Relaxed structures from a DFT study of these cases:
- a C vacancy with 3 N in place of 3 Si beside it near the interface of SiO2 on the polar faces of 4H-SiC
- a C vacancy near the interface of SiO2 on the polar faces of 4H-SiC

They can include metastable forms and reference structures, such as a clean host or a free molecule. Learned potentials proposed many of the starting structures, and made any amorphous part.

A periodic cell (C90H8N3O63Si117, charge -1), relaxed in HSE06:
281
Lattice="11.0972 0 0 -0.4268 11.089 0 -0.8096 0.6209 25.9901" pbc="T T T"
C 4.043 4.649 0.534
C 4.926 1.646 0.679
C 6.135 6.882 0.742
C 3.148 7.645 0.66
C 8.251 9.059 0.736
C 10.835 0.138 0.807
C 7.947 1.072 0.773
C 1.871 2.401 0.801
C 9.997 3.074 0.829
C 7.014 3.911 0.823
C 0.954 5.321 0.761
C 9.169 6.092 0.835
C 0.163 8.312 0.845
C 5.289 9.837 0.82
C 2.301 10.584 0.8
Si 2.737 5.87 1.212
Si 3.614 2.912 1.271
Si 5.716 5.148 1.337
Si 7.014 10.351 1.318
Si 1.444 0.684 1.429
Si 6.58 2.196 1.4
Si 0.591 3.599 1.429
Si 8.72 4.343 1.43
Si 7.834 7.345 1.385
Si 4.856 8.107 1.375
Si 1.876 8.841 1.385
Si 9.962 9.524 1.418
Si 4.018 11.064 1.407
Si 9.616 1.388 1.542
Si -0.243 6.604 1.476
C 3.603 2.915 3.197
C 5.707 5.131 3.234
C 2.736 5.862 3.16
C 7.011 10.337 3.231
C 1.451 0.69 3.304
C 6.571 2.17 3.281
C 0.6 3.627 3.301
C 8.716 4.379 3.298
C -0.241 6.589 3.325
C 7.854 7.341 3.266
C 4.857 8.094 3.255
C 1.885 8.827 3.268
C 9.977 9.545 3.296
C 4.013 11.057 3.282
C 9.581 1.409 3.372
Si 6.144 0.448 3.913
Si 3.167 1.2 3.911
Si 8.276 2.654 3.932
Si 5.286 3.407 3.89
Si 2.324 4.143 3.862
Si 10.426 4.859 3.935
Si 7.418 5.615 3.893
Si 4.432 6.363 3.87
Si 1.479 7.091 3.885
Si 9.562 7.824 3.922
Si 6.57 8.597 3.878
Si 3.586 9.329 3.911
Si 0.598 10.049 3.922
Si 8.7 10.773 3.943
Si 0.19 1.915 3.967
C 6.134 0.433 5.8
C 3.162 1.196 5.814
C 0.175 1.915 5.835
C 8.266 2.651 5.801
C 5.285 3.401 5.783
C 2.325 4.143 5.763
C 10.423 4.859 5.811
C 7.423 5.616 5.779
C 4.442 6.366 5.775
C 1.473 7.091 5.771
C 9.564 7.827 5.795
C 6.569 8.594 5.774
C 3.584 9.326 5.796
C 0.598 10.055 5.81
C 8.692 10.776 5.819
Si 9.545 1.418 6.428
Si 6.548 2.153 6.424
Si 0.631 3.639 6.428
Si 8.701 4.373 6.416
Si 5.718 5.122 6.41
Si 2.744 5.862 6.41
Si -0.237 6.593 6.396
Si 7.844 7.352 6.393
Si 4.866 8.1 6.42
Si 1.883 8.817 6.419
Si 9.984 9.553 6.43
Si 1.46 0.696 6.456
Si 3.592 2.914 6.459
Si 6.981 10.309 6.456
Si 4.006 11.047 6.473
C 1.455 0.705 8.343
C 9.534 1.416 8.292
C 6.529 2.132 8.278
C 0.644 3.632 8.308
C 8.702 4.365 8.292
C 5.727 5.115 8.296
C 2.741 5.866 8.294
C -0.237 6.592 8.261
C 7.843 7.363 8.257
C 4.875 8.104 8.319
C 1.874 8.811 8.296
C 9.98 9.558 8.3
C 3.597 2.93 8.35
C 6.971 10.326 8.356
C 3.975 11.035 8.368
Si 9.135 6.133 8.842
Si 10.031 3.122 8.878
Si 6.966 3.806 8.898
Si 1.037 5.36 8.924
Si 6.153 6.85 8.909
Si 3.166 7.593 8.927
Si 0.161 8.313 8.916
Si 8.26 9.085 8.936
Si -0.705 11.292 8.931
Si 7.812 0.99 8.982
Si 1.94 2.421 9.016
Si 4.02 4.654 8.959
Si 5.259 9.845 9.017
Si 2.27 10.527 8.968
Si 4.835 1.675 9.115
C 10.072 3.12 10.726
N 4.079 4.878 10.702
C 9.137 6.145 10.681
N 2.035 10.442 10.697
C 6.982 3.674 10.781
C 1.064 5.351 10.818
C 6.174 6.811 10.783
C 3.144 7.61 10.813
C 0.139 8.29 10.795
C 8.232 9.121 10.813
C -0.735 11.295 10.8
C 7.783 1.161 10.921
C 1.969 2.402 10.983
C 5.221 9.783 10.963
Si 8.728 4.367 11.095
Si 5.731 5.047 11.325
Si 1.443 0.61 11.378
Si 2.781 5.861 11.398
Si -0.274 6.561 11.397
Si 7.856 7.344 11.393
Si 1.841 8.83 11.378
Si 9.963 9.559 11.395
Si 9.572 1.471 11.479
N 6.941 2.307 11.505
Si 0.614 3.643 11.48
Si 4.862 8.014 11.477
Si 6.939 10.444 11.486
C 3.14 2.217 11.908
C 4.825 10.832 11.903
C 8.746 4.362 12.81
C 6.676 2.229 13.007
C 1.427 0.589 13.204
C 3.463 2.907 13.223
C 5.767 5.057 13.173
C 1.86 8.783 13.239
C 4.114 10.824 13.2
C 2.783 5.855 13.288
C -0.296 6.521 13.292
C 7.877 7.263 13.281
C 9.998 9.537 13.257
C 7.07 10.277 13.339
C 9.596 1.467 13.445
C 0.543 3.629 13.407
C 4.922 8.011 13.402
Si 3.218 1.042 13.605
Si 6.21 0.497 13.708
Si 5.285 3.342 13.678
Si 8.344 2.894 13.832
Si 7.601 5.426 13.752
Si 1.42 7.061 13.834
Si 9.579 7.799 13.829
Si 10.174 4.794 13.852
Si 4.545 6.259 13.87
Si 0.597 10.001 13.86
Si 8.746 10.783 13.925
Si 0.263 1.849 13.968
Si 2.23 4.203 13.959
Si 6.668 8.54 13.957
Si 3.542 9.156 13.974
C 8.667 4.412 15.118
O 3.081 0.853 15.307
O 5.404 3.48 15.337
H 1.322 7.126 15.288
O 6.149 0.701 15.358
O 4.805 6.057 15.485
O 9.547 7.931 15.458
O 0.687 10.162 15.5
O 0.575 1.64 15.612
O 2.019 4.463 15.59
O 7.016 8.578 15.59
O 3.323 8.903 15.602
O 8.774 10.531 15.556
Si 1.692 0.491 16.076
Si 8.524 9.02 16.097
H 8.623 4.448 16.201
Si 5.188 4.733 16.343
Si 6.231 0.828 16.954
Si 2.452 5.077 17.027
O 2.525 6.686 17.041
H 10.474 1.678 17.058
Si 3.093 8.204 17.057
O 7.48 1.802 17.28
O 3.912 4.433 17.296
O 6.321 5.055 17.452
O 4.908 1.525 17.621
O 6.02 10.44 17.627
O 4.546 8.2 17.746
O 8.851 8.983 17.655
O 1.409 11.456 17.694
O 10.053 1.496 17.907
O 2.061 9.005 18.019
Si 8.654 2.142 18.329
O 1.562 4.576 18.284
O 8.806 3.765 18.459
Si 5.628 9.119 18.491
O 9.003 6.491 18.652
Si 1.539 10.294 18.846
Si 8.45 8.006 18.864
O 6.838 8.118 18.888
Si 4.562 2.22 19.048
Si 5.902 4.999 19.056
O 2.997 2.585 19.253
O 5.465 3.49 19.387
Si 8.728 5.075 19.407
H 4.878 5.973 19.422
Si 1.906 3.707 19.618
O 0.125 10.073 19.606
O 8.212 1.468 19.738
O 5.013 9.615 19.889
O 7.221 5.238 19.966
O 0.531 3.031 20.146
O 2.595 10.598 20.063
O 4.998 1.162 20.176
O 9.098 8.602 20.205
O 9.764 4.856 20.625
Si 4.134 10.764 20.575
Si -0.957 9.705 20.755
O 2.443 4.651 20.857
Si 8.696 1.164 21.241
Si -0.513 3.607 21.255
O 9.274 10.976 21.267
O 9.563 2.455 21.714
O 1.07 6.691 21.769
O -0.205 9.011 22.019
O 4.558 10.695 22.141
O 7.369 0.946 22.176
Si 1.666 5.233 22.163
O 0.414 4.215 22.457
Si 0.211 7.645 22.754
Si 5.633 11.54 23.029
O 9.986 6.813 23.237
O 2.537 5.462 23.51
O 5.201 1.559 23.814
O 1.156 7.941 24.041
O 8.83 4.49 24.154
O 4.16 3.713 24.279
O 5.055 6.024 24.346
O 3.924 8.221 24.312
O 6.66 8.268 24.339
O 6.165 10.67 24.271
O 2.624 1.61 24.409
O 9.728 2.054 24.361
O 2.362 10.146 24.378
O 8.703 10.4 24.387
O -0.013 11.289 24.379
Si 9.593 5.907 24.513
Si 3.674 5.179 24.637
Si 4.092 2.208 24.777
Si 2.426 8.591 24.801
Si 5.298 7.54 24.869
Si 7.298 9.703 24.869
Si 9.617 11.657 24.937
Si 1.487 11.355 24.951
Si 8.778 3.149 25.098
O -0.101 5.697 25.336
O 7.42 2.177 25.384
O 8.553 6.792 25.393
H 0.977 3.028 25.698
H 6.23 4.515 25.719
H -0.668 8.887 25.741
H 4.45 10.472 25.717

A periodic cell (C90H8N3O63Si117, charge -2, net moment 1 μB), relaxed in HSE06:
281
Lattice="11.0972 0 0 -0.4268 11.089 0 -0.8096 0.6209 25.9901" pbc="T T T"
C 4.041 4.602 0.517
C 3.147 7.591 0.639
C 7.938 1.012 0.748
C 4.914 1.601 0.652
C 0.946 5.265 0.737
C 6.134 6.827 0.716
C 8.246 8.998 0.712
C 10.822 0.08 0.781
C 1.863 2.349 0.767
C 9.988 3.018 0.807
C 7.009 3.855 0.793
C 9.157 6.029 0.822
C 0.153 8.255 0.809
C 5.284 9.781 0.784
C 2.294 10.527 0.764
Si 3.605 2.864 1.246
Si 2.729 5.818 1.188
Si 5.715 5.093 1.317
Si 4.855 8.051 1.347
Si 7.009 10.293 1.294
Si 1.433 0.629 1.391
Si 6.573 2.142 1.372
Si 0.582 3.544 1.405
Si 8.709 4.281 1.42
Si 7.829 7.287 1.369
Si 1.867 8.784 1.351
Si 9.954 9.466 1.393
Si 4.013 11.008 1.368
Si 9.603 1.333 1.524
Si -0.253 6.549 1.45
C 2.727 5.808 3.123
C 6.565 2.116 3.247
C 3.597 2.865 3.158
C 5.705 5.072 3.206
C 7.849 7.284 3.244
C 4.856 8.033 3.219
C 1.875 8.768 3.224
C 7.008 10.28 3.201
C 4.01 10.999 3.235
C 1.434 0.634 3.256
C 0.588 3.574 3.27
C 8.702 4.314 3.285
C -0.253 6.535 3.294
C 9.969 9.487 3.264
C 9.565 1.358 3.352
Si 3.154 1.143 3.848
Si 2.314 4.089 3.826
Si 4.426 6.3 3.836
Si 6.143 0.398 3.877
Si 0.177 1.861 3.935
Si 8.255 2.594 3.938
Si 5.284 3.347 3.865
Si 10.41 4.808 3.91
Si 7.411 5.559 3.88
Si 1.468 7.034 3.852
Si 9.555 7.771 3.904
Si 6.567 8.54 3.852
Si 3.579 9.266 3.861
Si 0.59 9.99 3.883
Si 8.699 10.718 3.919
C 3.147 1.133 5.718
C 2.315 4.087 5.713
C 4.437 6.296 5.728
C 1.463 7.031 5.728
C 6.568 8.539 5.741
C 3.579 9.255 5.73
C 6.138 0.383 5.753
C 0.16 1.866 5.797
C 8.235 2.589 5.826
C 5.283 3.339 5.752
C 10.399 4.815 5.776
C 7.417 5.562 5.762
C 9.559 7.778 5.776
C 0.594 9.991 5.763
C 8.699 10.726 5.789
Si 1.455 0.636 6.39
Si 9.541 1.364 6.426
Si 3.581 2.838 6.385
Si 0.612 3.603 6.374
Si 8.687 4.321 6.418
Si 5.712 5.059 6.392
Si 2.736 5.802 6.372
Si -0.242 6.544 6.379
Si 7.839 7.299 6.38
Si 4.858 8.026 6.365
Si 1.884 8.753 6.375
Si 9.988 9.504 6.413
Si 6.988 10.261 6.414
Si 3.995 10.99 6.364
Si 6.502 2.083 6.472
C 3.579 2.819 8.231
C 0.612 3.617 8.226
C 2.741 5.805 8.244
C -0.234 6.554 8.246
C 7.842 7.314 8.245
C 4.873 8.02 8.24
C 1.881 8.74 8.249
C 3.982 10.974 8.195
C 1.453 0.642 8.253
C 9.54 1.368 8.296
C 8.69 4.316 8.296
C 5.726 5.051 8.273
C 9.993 9.518 8.289
C 6.995 10.281 8.296
C 6.45 2.052 8.383
Si 9.141 6.093 8.839
Si 2.318 10.476 8.838
Si 1.895 2.395 8.865
Si 10.042 3.085 8.868
Si 6.953 3.749 8.931
Si 4 4.531 8.871
Si 1.046 5.32 8.905
Si 6.143 6.788 8.893
Si 3.18 7.517 8.9
Si 0.185 8.278 8.9
Si 8.268 9.045 8.908
Si 5.264 9.771 8.856
Si -0.66 11.258 8.921
Si 7.812 0.94 8.992
Si 4.674 1.525 9.284
C 10.169 3.092 10.717
C 9.177 6.141 10.678
C 2.568 10.544 10.726
C 2.189 2.495 10.755
C 7.062 3.63 10.816
C 3.977 4.343 10.757
C 1.073 5.343 10.806
C 6.145 6.769 10.777
C 3.216 7.492 10.801
C 0.236 8.325 10.784
C 8.253 9.117 10.792
C 5.173 9.909 10.756
C 4.058 11.01 10.786
C -0.54 11.31 10.803
C 7.842 1.117 10.943
N 3.666 2.848 10.92
Si 8.81 4.336 11.103
Si 1.72 0.733 11.406
Si 5.739 4.924 11.39
Si 2.805 5.728 11.449
Si -0.216 6.573 11.397
Si 7.866 7.307 11.381
Si 4.882 8.091 11.438
Si 1.995 8.82 11.394
Si 10.044 9.58 11.38
Si 6.923 10.393 11.428
Si 9.67 1.45 11.471
N 6.932 2.243 11.526
Si 0.757 3.609 11.461
C 8.824 4.356 12.816
C 6.7 2.201 13.09
C 5.843 5.081 13.239
C 10.039 9.57 13.237
C 1.611 0.678 13.279
C -0.225 6.549 13.293
C 7.927 7.278 13.268
C 1.953 8.832 13.273
C 7.004 10.297 13.307
C 9.662 1.456 13.421
C 0.648 3.618 13.408
C 2.832 5.826 13.353
C 4.938 8.093 13.389
Si 8.414 2.882 13.834
Si 10.278 4.789 13.847
Si 7.677 5.428 13.766
Si 9.633 7.82 13.816
N 4.078 10.981 13.761
Si 6.168 0.481 13.866
C 3.653 2.903 13.945
Si 5.374 3.4 13.922
Si 4.587 6.3 13.883
Si 1.502 7.079 13.871
Si 6.684 8.539 13.934
Si 0.659 10.055 13.85
Si 8.745 10.797 13.89
Si 0.319 1.869 13.976
Si 3.274 1.154 14.12
Si 2.346 4.138 14.117
Si 3.615 9.293 14.053
C 8.78 4.414 15.116
H 1.347 7.189 15.319
O 9.563 7.952 15.449
O 6.293 0.787 15.468
O 5.863 3.687 15.537
O 4.846 6.159 15.514
O 0.601 10.16 15.508
O 8.749 10.532 15.524
O 0.464 1.631 15.649
O 7.021 8.582 15.574
O 2.963 0.817 15.723
O 1.84 4.611 15.672
O 3.342 8.927 15.652
Si 8.524 9.023 16.083
Si 1.491 0.461 16.233
H 8.739 4.448 16.201
Si 5.273 4.884 16.434
Si 6.278 0.893 17.058
H 10.442 1.817 17.081
Si 2.446 5.139 17.058
O 2.543 6.748 17.135
Si 3.106 8.257 17.105
O 3.917 4.474 17.239
O 7.498 1.878 17.396
O 6.263 5.329 17.643
O 4.938 1.566 17.698
O 8.828 8.986 17.654
O 6.063 10.492 17.698
O 4.559 8.258 17.795
O 1.115 11.437 17.849
O 10.079 1.635 17.96
O 2.089 9.08 18.072
Si 8.671 2.222 18.421
O 1.597 4.649 18.356
Si 5.624 9.179 18.542
O 8.76 3.838 18.584
O 8.977 6.54 18.744
Si 8.422 8.057 18.9
Si 1.488 10.298 18.944
O 6.817 8.171 18.957
Si 4.565 2.289 19.098
Si 5.864 5.118 19.219
O 2.991 2.617 19.276
O 5.445 3.578 19.433
Si 8.692 5.145 19.526
Si 1.913 3.746 19.655
H 4.815 6.026 19.681
O 0.126 9.982 19.748
O 8.25 1.481 19.803
O 4.981 9.689 19.922
O 7.199 5.313 20.125
O 2.564 10.676 20.124
O 0.526 3.089 20.183
O 4.983 1.241 20.25
O 9.025 8.667 20.258
Si 4.109 10.834 20.615
O 9.758 4.916 20.718
O 2.467 4.659 20.912
Si -0.999 9.7 20.859
Si 8.716 1.193 21.308
Si -0.51 3.651 21.303
O 9.295 11.01 21.368
O 9.57 2.497 21.761
O 1.049 6.697 21.779
O -0.292 8.985 22.129
O 7.38 0.967 22.224
Si 1.671 5.253 22.192
O 4.545 10.725 22.175
O 0.429 4.231 22.509
Si 0.169 7.604 22.79
Si 5.641 11.543 23.056
O 9.951 6.748 23.234
O 2.536 5.515 23.531
O 5.228 1.567 23.845
O 8.813 4.418 24.128
O 1.117 7.883 24.076
O 4.069 3.672 24.232
O 9.732 1.996 24.343
O 5.07 5.959 24.333
O 3.912 8.145 24.289
O 6.648 8.224 24.305
O 2.355 10.075 24.343
O 6.158 10.632 24.272
O 2.625 1.535 24.371
O 8.694 10.342 24.363
O -0.02 11.226 24.353
Si 9.565 5.833 24.502
Si 3.668 5.151 24.633
Si 4.066 2.176 24.763
Si 5.298 7.482 24.847
Si 2.419 8.526 24.789
Si 7.289 9.651 24.851
Si 1.482 11.287 24.919
Si 9.611 11.595 24.915
Si 8.774 3.084 25.08
O -0.123 5.633 25.315
O 7.426 2.107 25.362
O 8.514 6.708 25.376
H 0.969 2.983 25.663
H 6.235 4.465 25.69
H -0.683 8.83 25.706
H 4.453 10.41 25.682

A periodic cell (C90H8N3O63Si117, charge -3), relaxed in HSE06:
281
Lattice="11.0972 0 0 -0.4268 11.089 0 -0.8096 0.6209 25.9901" pbc="T T T"
C 4.057 4.65 0.505
C 4.942 1.647 0.65
C 3.165 7.645 0.628
C 7.967 1.063 0.742
C 0.968 5.317 0.728
C 6.153 6.881 0.705
C 8.272 9.052 0.705
C 10.851 0.132 0.774
C 1.888 2.397 0.763
C 10.014 3.069 0.797
C 7.034 3.909 0.78
C 9.185 6.088 0.81
C 0.184 8.31 0.813
C 5.309 9.835 0.785
C 2.321 10.581 0.767
Si 3.63 2.911 1.243
Si 2.751 5.872 1.182
Si 5.736 5.147 1.303
Si 4.875 8.106 1.345
Si 7.035 10.345 1.295
Si 1.461 0.679 1.396
Si 6.602 2.193 1.364
Si 0.607 3.595 1.397
Si 8.738 4.339 1.403
Si -0.225 6.604 1.449
Si 7.853 7.342 1.36
Si 1.897 8.84 1.361
Si 9.982 9.52 1.395
Si 4.041 11.06 1.376
Si 9.634 1.383 1.517
C 2.754 5.869 3.117
C 6.602 2.169 3.235
C 3.626 2.917 3.155
C 5.731 5.134 3.19
C 7.878 7.341 3.233
C 4.88 8.095 3.219
C 1.911 8.829 3.239
C 7.038 10.332 3.201
C 4.044 11.054 3.243
C 1.473 0.683 3.261
C 9.608 1.404 3.342
C 0.619 3.625 3.258
C 8.739 4.376 3.263
C -0.217 6.593 3.292
C 10.002 9.541 3.267
Si 5.32 3.407 3.845
Si 2.341 4.151 3.813
Si 4.452 6.365 3.835
Si 6.178 0.452 3.885
Si 3.19 1.192 3.862
Si 0.22 1.911 3.938
Si 8.303 2.651 3.909
Si 10.449 4.864 3.902
Si 7.442 5.615 3.865
Si 1.501 7.097 3.867
Si 9.584 7.824 3.907
Si 6.594 8.591 3.857
Si 3.613 9.329 3.89
Si 0.623 10.045 3.904
Si 8.728 10.768 3.926
C 3.194 1.188 5.741
C 5.327 3.403 5.719
C 2.341 4.16 5.692
C 7.45 5.615 5.74
C 4.459 6.372 5.726
C 1.501 7.106 5.75
C 6.594 8.584 5.741
C 6.181 0.445 5.762
C 0.22 1.909 5.796
C 8.308 2.65 5.771
C 10.451 4.871 5.763
C 9.588 7.827 5.776
C 3.618 9.332 5.774
C 0.628 10.047 5.786
C 8.724 10.77 5.792
Si 3.612 2.926 6.332
Si 1.505 0.681 6.433
Si 9.592 1.412 6.41
Si 6.598 2.165 6.418
Si 0.65 3.649 6.381
Si 8.739 4.378 6.386
Si 5.735 5.131 6.361
Si 2.766 5.868 6.383
Si -0.209 6.6 6.388
Si 7.867 7.345 6.388
Si 4.893 8.095 6.411
Si 1.921 8.829 6.431
Si 10.012 9.552 6.432
Si 7.01 10.296 6.44
Si 4.054 11.059 6.419
C 9.604 1.406 8.247
C 3.601 2.933 8.161
C 0.657 3.649 8.238
C 8.752 4.373 8.239
C 5.731 5.132 8.22
C -0.198 6.604 8.245
C 7.866 7.345 8.246
C 1.523 0.673 8.316
C 6.601 2.165 8.291
C 2.762 5.866 8.259
C 4.893 8.097 8.297
C 1.933 8.835 8.314
C 10.015 9.554 8.296
C 6.996 10.293 8.306
C 4.07 11.083 8.3
Si 9.174 6.128 8.844
Si 4.868 1.752 8.924
Si 1.94 2.425 8.884
Si 10.059 3.108 8.855
Si 7.013 3.9 8.852
Si 4.035 4.616 8.861
Si 1.063 5.359 8.918
Si 6.164 6.839 8.919
Si 3.199 7.571 8.946
Si 0.211 8.326 8.925
Si 8.284 9.07 8.941
Si -0.636 11.287 8.943
Si 7.908 0.924 9.001
Si 5.286 9.842 9.005
Si 2.425 10.558 9.004
N 4.454 2.103 10.506
N 7.077 4.105 10.543
C 10.097 3.083 10.696
C 9.191 6.106 10.676
C 8.053 0.799 10.767
C 2.086 2.513 10.807
C 3.985 4.452 10.785
C 1.06 5.344 10.808
C 6.134 6.774 10.797
C 3.202 7.5 10.832
C 0.207 8.3 10.791
C 8.255 9.012 10.808
C -0.507 11.287 10.805
C 3.576 2.961 10.88
C 2.585 10.47 10.939
C 5.151 9.828 10.951
Si 8.731 4.332 11.08
Si 1.673 0.698 11.422
Si 9.604 1.397 11.447
Si 5.787 4.962 11.384
Si -0.243 6.56 11.397
Si 7.875 7.259 11.393
Si 1.93 8.76 11.447
Si 10.018 9.561 11.388
Si 0.658 3.623 11.468
Si 2.772 5.767 11.474
Si 4.896 8.029 11.491
Si 6.987 10.352 11.454
N 3.95 10.516 11.655
C 8.711 4.266 12.792
C 10.018 9.53 13.247
C 4.027 10.876 13.173
C 1.52 0.658 13.255
C 5.822 4.996 13.265
C -0.279 6.493 13.28
C 7.905 7.222 13.276
C 1.877 8.739 13.301
C 7.035 10.239 13.327
C 9.618 1.419 13.423
C 0.588 3.598 13.396
C 2.791 5.797 13.364
C 4.926 7.998 13.403
C 6.646 2.109 13.728
C 3.603 2.89 13.816
Si 10.187 4.735 13.809
Si 7.641 5.373 13.783
Si 9.601 7.776 13.819
Si 0.623 10.012 13.848
Si 6.167 0.408 13.899
Si 3.229 1.127 13.914
Si 8.301 2.794 13.861
Si 4.563 6.234 13.898
Si 1.43 7.01 13.889
Si 6.669 8.494 13.934
Si 8.728 10.759 13.91
Si 0.257 1.844 13.958
Si 3.566 9.173 14.006
Si 5.366 3.315 14.08
Si 2.295 4.106 14.091
C 8.77 4.403 15.104
H 1.264 7.099 15.334
O 3.037 0.697 15.532
O 4.738 6.191 15.549
O 9.552 7.91 15.458
O 0.592 10.143 15.504
O 5.44 11.202 15.535
O 0.52 1.627 15.63
O 6.997 8.505 15.579
O 3.319 8.862 15.64
O 8.734 10.476 15.554
O 5.653 3.745 15.707
O 1.851 4.546 15.682
Si 1.569 0.449 16.146
Si 8.487 8.962 16.084
H 8.783 4.493 16.185
Si 5.154 4.984 16.549
Si 6.128 0.617 17.022
H 10.391 1.72 17.005
Si 2.338 5.131 17.089
Si 3.063 8.205 17.091
O 7.391 1.617 17.224
O 2.371 6.744 17.161
O 3.827 4.588 17.404
O 4.843 1.403 17.669
O 6.161 5.43 17.747
O 8.718 8.887 17.67
O 4.505 8.114 17.822
O 1.213 11.466 17.775
O 9.98 1.567 17.869
O 6 10.358 17.902
O 2.103 9.088 18.067
Si 8.524 2.083 18.264
O 8.558 3.71 18.448
O 1.479 4.566 18.36
O 8.876 6.408 18.679
Si 5.535 9.014 18.652
Si 8.357 7.929 18.901
Si 1.475 10.315 18.892
Si 4.555 2.17 19.055
O 6.759 8.055 19.1
O 3.001 2.569 19.265
O 5.482 3.439 19.338
Si 5.816 5.018 19.291
Si 8.614 4.991 19.428
Si 1.89 3.662 19.634
O 0.067 10.005 19.628
O 8.159 1.401 19.703
H 4.762 5.825 19.903
O 4.811 9.487 20.016
O 2.485 10.671 20.144
O 4.98 1.121 20.21
O 0.553 2.927 20.192
O 7.181 5.166 20.165
O 9.084 8.503 20.222
O 9.757 4.751 20.548
Si 4.039 10.749 20.629
Si 10.084 9.639 20.76
O 2.424 4.593 20.892
Si 8.65 1.111 21.197
Si -0.532 3.533 21.234
O 9.199 10.904 21.256
O 9.534 2.386 21.69
O 1.053 6.662 21.76
O -0.237 8.993 22.039
O 7.331 0.916 22.15
Si 1.626 5.196 22.165
O 4.483 10.706 22.197
O 0.357 4.192 22.449
Si 0.203 7.624 22.743
Si 5.61 11.531 23.024
O 9.977 6.793 23.215
O 2.495 5.44 23.516
O 5.231 1.579 23.822
O 1.161 7.924 24.022
O 8.825 4.477 24.127
O 4.154 3.715 24.246
O 9.758 2.056 24.333
O 5.043 6.026 24.304
O 3.932 8.222 24.279
O 6.67 8.265 24.301
O 2.361 10.135 24.34
O 6.162 10.661 24.26
O -0.001 11.282 24.349
O 2.64 1.601 24.377
O 8.707 10.404 24.354
Si 9.591 5.889 24.49
Si 3.665 5.178 24.613
Si 4.098 2.214 24.759
Si 5.306 7.538 24.835
Si 2.433 8.584 24.773
Si 7.307 9.7 24.843
Si 1.499 11.348 24.921
Si 9.629 11.654 24.907
Si 8.796 3.138 25.072
O -0.098 5.687 25.305
O 7.45 2.155 25.352
O 8.555 6.781 25.365
H 0.994 3.024 25.66
H 6.254 4.516 25.677
H -0.645 8.889 25.709
H 4.477 10.468 25.683
